Relaxed surfaces of Pt4Mg3Zn5O16 (Cmm2)

Miller indices refer to the conventional cell with roughly a = 12.0 Å, b = 12.2 Å, c = 8.5 Å. A slab's termination, or an adsorbate's site, needn't be the most stable one. Unless it was free, the lattice is the bulk crystal's, which may come from another functional.

A (201) slab (18 Mg, 96 O, 24 Pt and 30 Zn atoms), relaxed in r2SCAN with the first 82 atoms held:
168
Lattice="12.0367 0 0 5.8428 10.5235 0 0 0 30.1548" pbc="T T F"
Zn 14.186 4.807 11.419
Zn 11.089 10.069 11.419
Pt 5.176 3.046 12.017
Mg 11.246 3.105 11.972
Mg 8.173 8.325 11.972
Mg 14.174 8.343 12.049
Zn 2.151 1.266 12.651
Zn 8.166 1.271 12.689
Zn 5.075 6.522 12.689
Zn 11.121 6.546 12.701
O 3.814 2.245 13.216
O 12.605 2.243 13.279
O 6.585 2.32 13.276
O 9.841 2.257 13.344
O 5.225 4.631 13.276
O 11.195 4.681 13.309
O 14.241 4.886 13.35
O 6.751 7.508 13.344
O 9.527 7.516 13.309
O 12.777 7.52 13.314
O 15.581 7.519 13.264
O 8.08 9.932 13.279
O 14.137 9.972 13.264
O 11.185 10.079 13.35
O 8.222 4.839 13.419
O 17.184 10.114 13.355
Pt 11.255 1.318 14.429
Mg 12.773 3.947 14.438
Pt 14.204 6.572 14.442
Pt 6.615 9.201 14.429
Pt 12.64 9.229 14.442
Mg 15.617 9.192 14.418
Mg 9.651 9.251 14.438
Pt 6.684 3.934 14.493
Pt 9.735 3.952 14.466
Pt 8.181 6.593 14.466
Zn 5.109 1.273 14.55
Zn 3.592 3.849 14.55
O 11.177 3.029 15.526
O 8.074 8.302 15.526
O 14.124 8.313 15.525
O 0.6 0.353 15.583
O 6.702 0.356 15.582
O 9.904 0.353 15.637
O 5.256 3.093 15.582
O 8.203 3.22 15.621
O 6.797 5.609 15.621
O 9.599 5.65 15.579
O 12.841 5.633 15.609
O 3.565 5.687 15.582
O 5.116 8.488 15.637
O 11.158 8.493 15.609
O 3.804 0.294 15.696
O 2.103 3.183 15.696
Zn 2.402 1.414 16.149
Zn 11.342 6.676 16.149
Zn 8.225 1.299 16.309
Zn 5.128 6.561 16.309
Mg 8.213 4.834 16.939
Mg 14.249 4.816 16.861
Mg 11.127 10.12 16.861
Pt 17.094 10.061 16.906
Zn 14.069 8.281 17.54
Zn 5.16 3.037 17.591
Zn 11.151 3.013 17.578
Zn 8.047 8.286 17.578
O 15.733 9.26 18.105
O 11.3 1.122 18.165
O 5.234 1.172 18.199
O 8.28 1.378 18.239
O 3.565 4.007 18.199
O 6.816 4.012 18.203
O 9.62 4.011 18.153
O 12.826 4 18.234
O 14.155 6.423 18.169
O 8.176 6.463 18.153
O 5.224 6.57 18.239
O 11.223 6.606 18.245
O 6.466 9.335 18.165
O 9.723 9.272 18.234
O 12.487 9.258 18.169
O 2.26 1.33 18.309
Mg 2.216 1.304 7.328
Zn 7.457 4.389 7.964
O 3.643 0.503 8.317
O 8.183 2.826 8.331
O 2.208 2.941 8.317
O 6.443 5.782 8.331
Zn 16.986 9.998 8.337
O 0.809 0.476 8.371
Zn 14.035 4.83 8.392
Zn 11.035 9.926 8.392
O 9.615 0.467 8.486
O 11.351 3.048 8.499
O 5.283 3.109 8.515
O 12.449 5.772 8.503
O 11.09 8.082 8.503
O 5.076 8.179 8.486
O 8.175 8.444 8.499
O 6.802 0.435 8.56
O 3.682 5.736 8.56
O 14.125 8.314 8.618
Mg 9.753 2.223 9.433
Mg 6.678 7.448 9.433
Mg 3.731 2.196 9.538
Pt 6.734 2.156 9.555
Pt 12.745 2.193 9.567
Zn 11.19 4.745 9.611
Pt 5.154 4.841 9.555
Pt 12.577 7.402 9.617
Pt 15.664 7.446 9.607
Zn 9.58 7.48 9.611
Pt 8.104 10.078 9.567
Pt 14.113 10.08 9.607
O 2.235 1.315 10.646
O 8.217 1.294 10.658
O 11.284 1.469 10.724
O 9.815 3.847 10.704
O 12.712 3.788 10.736
O 6.584 3.875 10.702
O 11.107 6.537 10.67
O 5.12 6.556 10.658
O 8.128 6.713 10.704
O 6.761 9.153 10.724
O 15.564 9.161 10.718
O 9.482 9.275 10.736
O 5.234 1.466 10.762
O 3.822 3.864 10.762
O 14.127 6.691 10.757
O 12.707 9.104 10.757
Zn 8.387 4.936 11.206
Zn 17.263 10.161 11.297
Mg 6.783 0.416 19.318
Pt 8.251 3.096 19.334
Mg 3.656 5.728 19.318
Pt 6.712 5.71 19.334
Mg 9.697 5.707 19.285
Pt 12.702 5.722 19.339
Pt 11.168 8.328 19.339
Zn 9.72 0.339 19.412
Pt 0.726 0.427 19.386
Pt 3.771 0.435 19.357
Pt 2.211 3.085 19.357
Zn 5.015 8.334 19.412
O 3.633 2.139 20.422
O 8.185 4.818 20.359
O 14.156 4.802 20.37
O 12.611 7.422 20.373
O 11.07 10.045 20.37
O 17.153 10.096 20.398
O 12.842 2.127 20.463
Zn 5.243 3.086 20.502
O 8.093 10.196 20.463
O 6.889 2.177 20.562
O 9.631 2.261 20.57
O 5.247 4.966 20.562
O 11.186 5.065 20.559
O 6.652 7.323 20.57
O 9.858 7.321 20.559
Zn 11.296 3.16 20.657
O 15.763 7.331 20.686
Zn 8.246 8.342 20.657
Zn 14.237 8.38 20.686
O 14.061 10.223 20.686
Mg 8.279 1.34 21.572
Mg 5.19 6.588 21.572
Pt 10.578 6.226 22.156
O 10.72 6.31 23.888

A (201) slab (18 Mg, 96 O, 24 Pt and 30 Zn atoms), relaxed in r2SCAN with the first 63 atoms held:
168
Lattice="12.0367 0 0 5.8428 10.5235 0 0 0 28.943" pbc="T T F"
Zn 8.225 1.299 11.452
Zn 5.128 6.561 11.452
Mg 14.249 4.816 12.004
Mg 11.127 10.12 12.004
Pt 17.094 10.061 12.049
Mg 8.213 4.834 12.082
Zn 5.16 3.037 12.734
Zn 11.151 3.013 12.721
Zn 8.047 8.286 12.721
Zn 14.069 8.281 12.683
O 15.733 9.26 13.248
O 11.3 1.122 13.308
O 5.234 1.172 13.342
O 3.565 4.007 13.342
O 6.816 4.012 13.346
O 9.62 4.011 13.296
O 14.155 6.423 13.312
O 8.176 6.463 13.296
O 6.466 9.335 13.308
O 12.487 9.258 13.312
O 8.28 1.378 13.382
O 12.826 4 13.377
O 5.224 6.57 13.382
O 11.223 6.606 13.388
O 9.723 9.272 13.377
O 2.26 1.33 13.452
Pt 0.723 0.425 14.526
Pt 3.773 0.443 14.498
Mg 6.812 0.439 14.471
Pt 2.219 3.084 14.498
Pt 8.243 3.063 14.475
Mg 3.69 5.742 14.471
Pt 6.679 5.72 14.475
Mg 9.656 5.683 14.451
Pt 12.691 5.692 14.461
Pt 11.137 8.332 14.461
Zn 9.668 0.34 14.583
Zn 4.99 8.288 14.583
O 3.638 2.141 15.612
O 6.88 2.125 15.641
O 9.64 2.178 15.615
O 8.162 4.804 15.557
O 14.149 4.793 15.559
O 5.197 4.984 15.641
O 6.584 7.371 15.615
O 12.518 7.368 15.616
O 11.059 10.044 15.559
O 17.174 10.108 15.615
O 12.873 2.1 15.654
O 11.191 4.979 15.67
O 15.722 7.309 15.729
O 9.785 7.368 15.67
O 8.085 10.235 15.654
O 14.021 10.198 15.729
Zn 5.38 3.167 16.181
Zn 14.32 8.429 16.181
Zn 11.203 3.052 16.341
Zn 8.107 8.314 16.341
Mg 8.288 1.307 16.894
Mg 5.166 6.611 16.894
Pt 11.133 6.553 16.939
Mg 2.252 1.325 16.971
Zn 8.108 4.772 17.573
Pt 4.947 2.912 7.025
Mg 14.108 8.304 7.364
Zn 2.006 1.18 8.148
O 3.682 2.167 8.217
O 15.544 7.509 8.334
O 14.11 9.945 8.334
Zn 8.127 1.291 8.418
O 12.574 2.225 8.436
O 6.558 2.331 8.419
O 5.222 4.602 8.419
Zn 5.074 6.479 8.418
Zn 11.024 6.488 8.39
O 12.716 7.485 8.421
O 8.049 9.913 8.436
O 11.162 4.667 8.516
O 14.262 4.91 8.535
O 9.499 7.493 8.516
O 11.216 10.085 8.535
O 9.772 2.231 8.585
O 8.191 4.821 8.623
O 6.694 7.461 8.585
O 17.171 10.107 8.574
Mg 12.748 3.923 9.488
Mg 9.617 9.241 9.488
Zn 5.088 1.24 9.627
Pt 11.246 1.319 9.583
Zn 3.554 3.846 9.627
Pt 6.648 3.913 9.618
Pt 9.715 3.94 9.634
Pt 8.16 6.581 9.634
Pt 14.184 6.552 9.595
Pt 6.612 9.192 9.583
Pt 12.614 9.22 9.595
Mg 15.639 9.205 9.586
O 6.73 0.336 10.71
O 0.611 0.359 10.733
O 5.172 3.044 10.665
O 11.188 3.045 10.691
O 3.561 5.721 10.71
O 9.611 5.657 10.742
O 8.093 8.303 10.691
O 14.134 8.319 10.668
O 3.806 0.298 10.818
O 9.882 0.352 10.794
O 2.108 3.183 10.818
O 8.154 3.202 10.782
O 6.757 5.575 10.782
O 12.843 5.645 10.758
O 5.105 8.469 10.794
O 11.17 8.489 10.758
Zn 2.397 1.411 11.3
Zn 11.316 6.66 11.343
Zn 14.156 4.778 17.579
Zn 17.042 10.031 17.557
Zn 11.048 10.057 17.579
O 9.75 5.739 18.114
O 3.63 0.477 18.201
O 6.846 0.489 18.237
O 9.679 0.51 18.239
O 2.179 2.942 18.201
O 8.207 2.941 18.199
O 3.751 5.748 18.237
O 6.556 5.748 18.199
O 12.558 5.806 18.169
O 5.145 8.215 18.239
O 11.172 8.161 18.169
O 0.847 0.499 18.251
O 5.241 3.084 18.252
O 11.268 3.093 18.315
O 8.174 8.35 18.315
O 14.177 8.344 18.292
Pt 6.719 2.188 19.347
Pt 5.175 4.812 19.347
Mg 9.713 2.23 19.357
Pt 12.761 2.2 19.38
Zn 11.071 4.826 19.446
Zn 9.593 7.336 19.446
Mg 6.664 7.41 19.357
Pt 12.646 7.443 19.376
Pt 15.684 7.45 19.357
Pt 8.118 10.089 19.38
Pt 14.126 10.096 19.357
Mg 3.743 2.203 19.483
O 2.174 1.28 20.414
O 8.172 1.278 20.374
O 6.59 3.879 20.395
O 5.084 6.524 20.374
O 11.201 6.593 20.398
O 15.545 9.149 20.418
O 5.286 1.423 20.465
O 3.81 3.93 20.465
O 14.152 6.712 20.452
O 12.738 9.115 20.452
Zn 17.161 10.101 20.497
O 11.289 1.451 20.612
O 12.674 3.818 20.612
Zn 14.268 4.844 20.598
O 6.749 9.166 20.612
O 9.49 9.227 20.612
Zn 11.16 10.123 20.598
O 9.762 3.827 20.731
Zn 8.204 4.829 20.695
O 8.085 6.677 20.731
Mg 11.223 3.076 21.603
Mg 8.137 8.319 21.603

A (001) slab (12 Mg, 64 O, 16 Pt and 20 Zn atoms), relaxed in r2SCAN with the first 56 atoms held:
112
Lattice="8.5515 0 0 -0.1667 8.5499 0 0 0 30.2734" pbc="T T F"
Zn 6.377 2.133 11.417
Zn 2.008 6.417 11.417
O 3.079 1.16 12.276
O 1.1 3.101 12.276
O 7.285 5.449 12.276
O 5.306 7.39 12.276
O 7.594 0.939 12.434
Pt 1.062 1.082 12.398
Mg 3.177 3.239 12.362
O 5.208 3.279 12.413
O 3.176 5.271 12.413
Mg 5.208 5.31 12.362
Pt 7.323 7.467 12.398
O 0.79 7.611 12.434
Zn 4.276 0 13.454
Zn -0.083 4.275 13.454
O 1.014 1.034 14.381
O 3.245 3.308 14.415
O 5.14 5.242 14.415
O 7.37 7.515 14.381
O 5.386 1.19 14.496
O 7.301 3.142 14.496
Pt 5.293 3.195 14.455
O 1.084 5.408 14.496
Pt 3.092 5.354 14.455
O 2.999 7.36 14.496
Zn 7.485 1.046 14.643
Zn 0.9 7.504 14.643
Zn 2.118 2.159 15.631
Zn 6.267 6.39 15.631
Mg 5.351 1.061 16.547
O 5.377 3.113 16.476
Mg 7.428 3.18 16.547
Mg 0.957 5.37 16.547
O 3.008 5.436 16.476
Mg 3.034 7.489 16.547
O 7.355 1.174 16.628
O 1.03 7.376 16.628
O 3.283 0.999 16.702
O 0.935 3.302 16.702
O 7.45 5.248 16.702
O 5.102 7.551 16.702
Zn 0 0 17.412
Zn 4.192 4.275 17.412
O 5.216 0.95 18.679
Pt 3.206 1.081 18.699
O 3.05 3.11 18.734
Pt 1.018 3.226 18.699
O 7.537 3.316 18.679
O 0.848 5.233 18.679
Pt 7.367 5.324 18.699
O 5.335 5.44 18.734
Pt 5.179 7.469 18.699
O 3.169 7.6 18.679
O 1.169 1.192 18.793
O 7.216 7.358 18.793
O 7.288 1.239 7.789
Zn 2.873 2.93 7.791
Zn 5.511 5.62 7.791
O 1.097 7.311 7.789
O 5.217 3.27 7.972
O 3.168 5.28 7.972
Zn 0 0 8.052
Mg 5.397 1.118 8.144
Mg 7.372 3.133 8.144
Mg 1.012 5.417 8.144
Mg 2.988 7.432 8.144
O 3.342 1.057 8.176
O 0.992 3.362 8.176
O 7.393 5.188 8.176
O 5.043 7.493 8.176
Zn 4.192 4.275 9.345
O 5.253 0.973 10.189
Pt 3.212 1.064 10.237
Pt 1.001 3.232 10.237
O 7.514 3.279 10.189
O 0.871 5.271 10.189
Pt 7.384 5.317 10.237
Pt 5.172 7.486 10.237
O 3.132 7.576 10.189
O 1.185 1.208 10.318
O 3.033 3.092 10.31
O 5.352 5.458 10.31
O 7.2 7.342 10.318
Zn 6.393 2.117 19.853
Zn 1.992 6.433 19.853
O 3.076 1.131 20.745
O 1.071 3.098 20.745
O 7.314 5.452 20.745
O 5.309 7.419 20.745
O 7.592 0.941 20.823
O 5.194 3.293 20.838
O 3.191 5.257 20.838
O 0.793 7.609 20.823
Pt 1.051 1.072 20.868
Mg 3.126 3.187 20.853
Mg 5.259 5.363 20.853
Pt 7.334 7.478 20.868
Zn 4.276 0 22.145
Zn -0.083 4.275 22.145
O 0.937 0.956 22.818
Pt 5.308 3.181 22.801
O 3.304 3.369 22.815
O 5.081 5.181 22.815
Pt 3.077 5.369 22.801
O 7.448 7.594 22.818
Zn 7.463 1.067 23.003
O 5.471 1.214 22.97
O 7.278 3.057 22.97
O 1.107 5.493 22.97
O 2.914 7.336 22.97
Zn 0.921 7.483 23.003

A (110) slab (12 Mg, 64 O, 16 Pt and 20 Zn atoms), relaxed in r2SCAN with the first 58 atoms held:
112
Lattice="8.4708 0 0 0 8.5515 0 0 0 31.4464" pbc="T T F"
Zn 7.534 2.175 11.452
Zn 3.277 6.434 11.479
O 4.122 3.175 12.433
O 6.38 5.502 12.429
O 8.393 7.452 12.42
Mg 4.193 1.124 12.499
O 2.142 1.251 12.461
Pt 2.101 3.258 12.515
Pt 6.345 7.533 12.546
O 6.325 1.014 12.636
O 0.06 3.343 12.598
O 2.061 5.307 12.628
Mg 0.008 5.375 12.559
O 4.348 7.617 12.622
Zn 1.1 0.083 13.594
Zn 5.058 4.359 13.594
O 4.348 1.102 14.567
Pt 6.345 1.185 14.643
Mg 0.008 3.344 14.63
O 2.061 3.411 14.561
O 0.06 5.375 14.591
O 6.325 7.704 14.553
Pt 2.101 5.46 14.674
O 2.142 7.467 14.728
Mg 4.193 7.595 14.69
O 8.393 1.267 14.768
O 6.38 3.216 14.76
O 4.122 5.544 14.756
Zn 3.277 2.284 15.71
Zn 7.534 6.543 15.736
O 6.439 1.335 16.678
O 8.393 3.246 16.709
O 2.142 5.553 16.68
O 4.274 7.521 16.696
Pt 0.044 1.228 16.787
O 2.027 1.181 16.835
Pt 6.345 3.373 16.788
Mg 4.193 5.517 16.808
Zn 2.289 7.651 16.823
O 4.348 3.45 16.87
O 6.325 5.383 16.92
O 0.08 7.761 16.931
Zn 5.058 0.167 17.869
Zn 1.1 4.442 17.869
O 0.08 1.124 18.808
O 6.325 3.502 18.819
Zn 2.289 1.234 18.916
Mg 4.193 3.368 18.931
O 4.348 5.435 18.868
O 2.027 7.704 18.904
O 4.274 1.364 19.043
Pt 6.345 5.512 18.95
O 8.393 5.639 19.029
Pt 0.044 7.657 18.952
O 2.142 3.332 19.059
O 6.439 7.55 19.061
Zn 7.534 2.342 20.002
Zn 3.277 6.601 20.029
O 1.986 0.815 7.592
Zn 3.355 1.922 7.949
O 2.312 5.346 8.121
O 4.207 7.438 8.118
O 8.429 3.06 8.213
Zn 2.273 7.275 8.209
Pt 0.167 1.047 8.258
O 4.441 3.314 8.287
Mg 4.25 5.461 8.297
O 6.636 1.174 8.351
Pt 6.466 3.147 8.354
O 6.316 5.146 8.407
O 0.248 7.612 8.397
Zn 1.146 4.38 9.186
Zn 5.221 8.545 9.207
O 0.063 0.938 10.254
O 4.208 1.226 10.335
O 6.29 3.336 10.31
O 4.363 5.277 10.342
Mg 4.155 3.262 10.401
Pt 6.357 5.341 10.393
Pt 0.073 7.476 10.38
O 2.045 7.592 10.381
Zn 2.254 1.017 10.478
O 2.11 3.124 10.488
O 8.417 5.471 10.471
O 6.456 7.361 10.505
O 2.197 1.479 20.964
O 4.115 3.404 21.029
O 6.345 5.68 20.964
O 8.371 7.613 20.992
Mg 4.217 1.339 21.096
Pt 2.096 3.455 21.07
Mg 8.375 5.49 21.118
Pt 6.325 7.682 21.095
O 6.345 1.155 21.204
O 0.051 3.486 21.152
O 1.979 5.487 21.201
O 4.31 7.778 21.157
Zn 1.203 0.574 22.236
Zn 4.981 4.315 22.517
O 4.396 1.18 23.127
O 2.044 3.646 23.085
O 6.369 7.859 23.109
Pt 6.357 1.382 23.165
Mg 8.439 3.413 23.188
O 0.083 5.543 23.168
Pt 2.121 5.648 23.159
Mg 4.09 7.77 23.167
O 6.428 3.321 23.334
O 8.387 1.349 23.428
O 4.07 5.776 23.393
O 1.941 7.663 23.371
Zn 8.271 7.43 23.494

A (310) slab (18 Mg, 96 O, 24 Pt and 30 Zn atoms), relaxed in r2SCAN with the first 72 atoms held:
168
Lattice="8.4708 0 0 0 19.2704 0 0 0 27.7029" pbc="T T F"
Zn 5.058 1.86 11.474
Zn 1.1 11.496 11.474
O 6.439 8.182 11.785
O 2.142 17.843 11.837
O 0.06 3.213 11.916
Pt 0.044 8.135 11.93
O 4.348 12.828 11.929
Mg 4.193 17.745 11.928
Pt 2.101 3.326 11.953
O 4.122 3.437 11.99
O 2.027 8.114 11.994
Pt 6.345 12.934 11.968
O 8.393 13.083 11.983
O 6.325 17.708 12.099
Zn 7.534 4.768 12.425
Zn 3.277 14.388 12.452
O 6.325 11.074 12.742
O 2.061 1.44 12.761
O 8.393 15.718 12.844
Mg 0.008 1.41 12.853
O 4.274 6.07 12.85
Zn 2.289 6.243 12.907
Mg 4.193 11.003 12.902
Pt 6.345 15.846 12.92
O 6.38 1.353 13.025
O 0.08 6.389 12.955
O 2.142 11.028 13.033
O 4.348 15.955 12.951
Zn 5.058 7.664 13.371
Zn 1.1 17.299 13.371
O 2.142 4.299 13.71
O 6.38 13.974 13.717
Mg 4.193 4.324 13.84
O 0.08 8.938 13.788
Zn 2.289 9.084 13.836
O 4.348 18.643 13.791
Pt 6.345 18.751 13.822
O 4.274 9.257 13.892
Mg 0.008 13.918 13.89
O 8.393 18.88 13.898
O 6.325 4.253 14
O 2.061 13.888 13.981
Zn 3.277 0.94 14.29
Zn 7.534 10.559 14.318
O 6.325 16.89 14.643
O 2.027 7.214 14.748
O 8.393 2.245 14.76
Pt 6.345 2.393 14.774
O 4.348 2.499 14.813
Pt 0.044 7.193 14.812
O 4.122 11.89 14.753
Pt 2.101 12.002 14.789
O 0.06 12.114 14.826
Mg 4.193 16.853 14.814
O 2.142 16.755 14.905
O 6.439 7.145 14.957
Zn 1.1 3.832 15.268
Zn 5.058 13.467 15.268
O 6.439 0.519 15.579
O 2.142 10.179 15.632
Pt 0.044 0.471 15.724
O 4.348 5.165 15.723
Mg 4.193 10.081 15.722
O 0.06 14.82 15.71
Pt 2.101 14.932 15.747
O 2.027 0.45 15.788
Pt 6.345 5.27 15.762
O 8.393 5.419 15.777
O 4.122 15.044 15.784
O 6.325 10.044 15.893
Zn 3.277 6.724 16.246
Zn 7.534 16.375 16.219
O 2.354 2.715 6.996
O 6.064 3.223 7.448
Pt 1.096 3.775 7.771
O 1.942 5.531 7.979
O 4.609 0.969 8.086
Pt 6.505 1.44 8.139
O 0.047 1.861 8.114
Mg 3.884 5.909 8.302
O 6.023 6.078 8.325
Zn 0.509 0.014 8.508
Zn 3.583 2.551 8.509
O 7.064 18.834 8.719
O 4.132 13.702 9.024
Pt 6.269 4.254 9.088
Mg 4.246 18.686 9.134
O 4.282 4.227 9.213
O 8.266 4.291 9.155
O 2.175 18.721 9.188
O 6.205 9 9.316
Zn 2.302 13.602 9.524
Zn 1.004 5.809 9.748
Zn 4.854 15.192 9.779
O 6.443 2.348 9.879
O 4.211 7.025 9.943
O 0.142 16.574 9.945
Pt 6.266 7.162 10.002
O 2.191 11.823 9.957
Mg 4.213 11.962 10.047
O 4.195 16.917 9.971
Mg 0.051 2.432 10.088
O 8.293 7.259 10.145
Zn 2.13 16.842 10.089
O 2.14 2.261 10.194
O 6.284 11.904 10.249
Zn 7.567 18.122 10.538
Zn 3.441 8.553 10.778
O 6.304 5.287 10.873
O 2.042 14.954 10.881
O 4.182 0.262 10.954
Pt 2.145 0.411 11.004
O 0.125 0.532 10.975
Pt 6.369 10.047 10.958
O 4.353 10.174 10.995
Pt 0.055 14.885 10.96
O 2.167 5.158 11.145
Mg 4.229 5.217 11.053
O 8.355 9.93 11.096
O 6.435 14.822 11.14
O 6.337 3.41 16.537
O 8.342 8.079 16.627
O 2.105 13.054 16.554
O 0.111 17.988 16.635
Pt 6.333 8.214 16.709
Mg 0.075 13 16.673
Zn 2.048 17.726 16.683
O 4.093 17.682 16.712
Mg 4.198 3.327 16.809
O 2.129 3.456 16.845
O 4.333 8.315 16.77
O 6.432 12.95 16.797
Zn 4.766 0.088 16.937
Zn 1.142 9.601 17.142
O 0.22 1.328 17.536
Zn 2.179 1.555 17.525
O 6.37 6.329 17.514
O 2.177 15.874 17.458
Pt 6.382 11.12 17.628
O 8.365 11.108 17.581
Mg 4.228 15.892 17.6
O 4.066 1.56 17.715
Zn 7.918 3.003 17.689
Mg 0.016 6.291 17.68
O 1.94 6.86 17.665
O 4.353 11.049 17.683
O 6.272 15.847 17.666
Zn 3.32 12.684 18.176
O 6.349 9.268 18.435
Pt 6.37 14.063 18.424
O 4.098 4.348 18.546
O 8.34 13.805 18.509
Mg 4.082 9.272 18.557
O 4.431 14.195 18.619
Pt 2.138 4.311 18.685
O 0.019 4.472 18.727
Zn 4.754 6.058 18.71
O 2.065 9.254 18.832
O 6.573 12.211 19.294
Pt 2.157 7.37 19.526
Zn 8.125 9.113 19.522
O 0.06 7.239 19.584
O 4.11 7.575 19.607
Pt 0.238 12.195 19.625
O 2.009 12.569 19.659
Mg 0.239 5.466 20.346
O 2.154 5.495 20.344
O 8.295 10.652 20.56
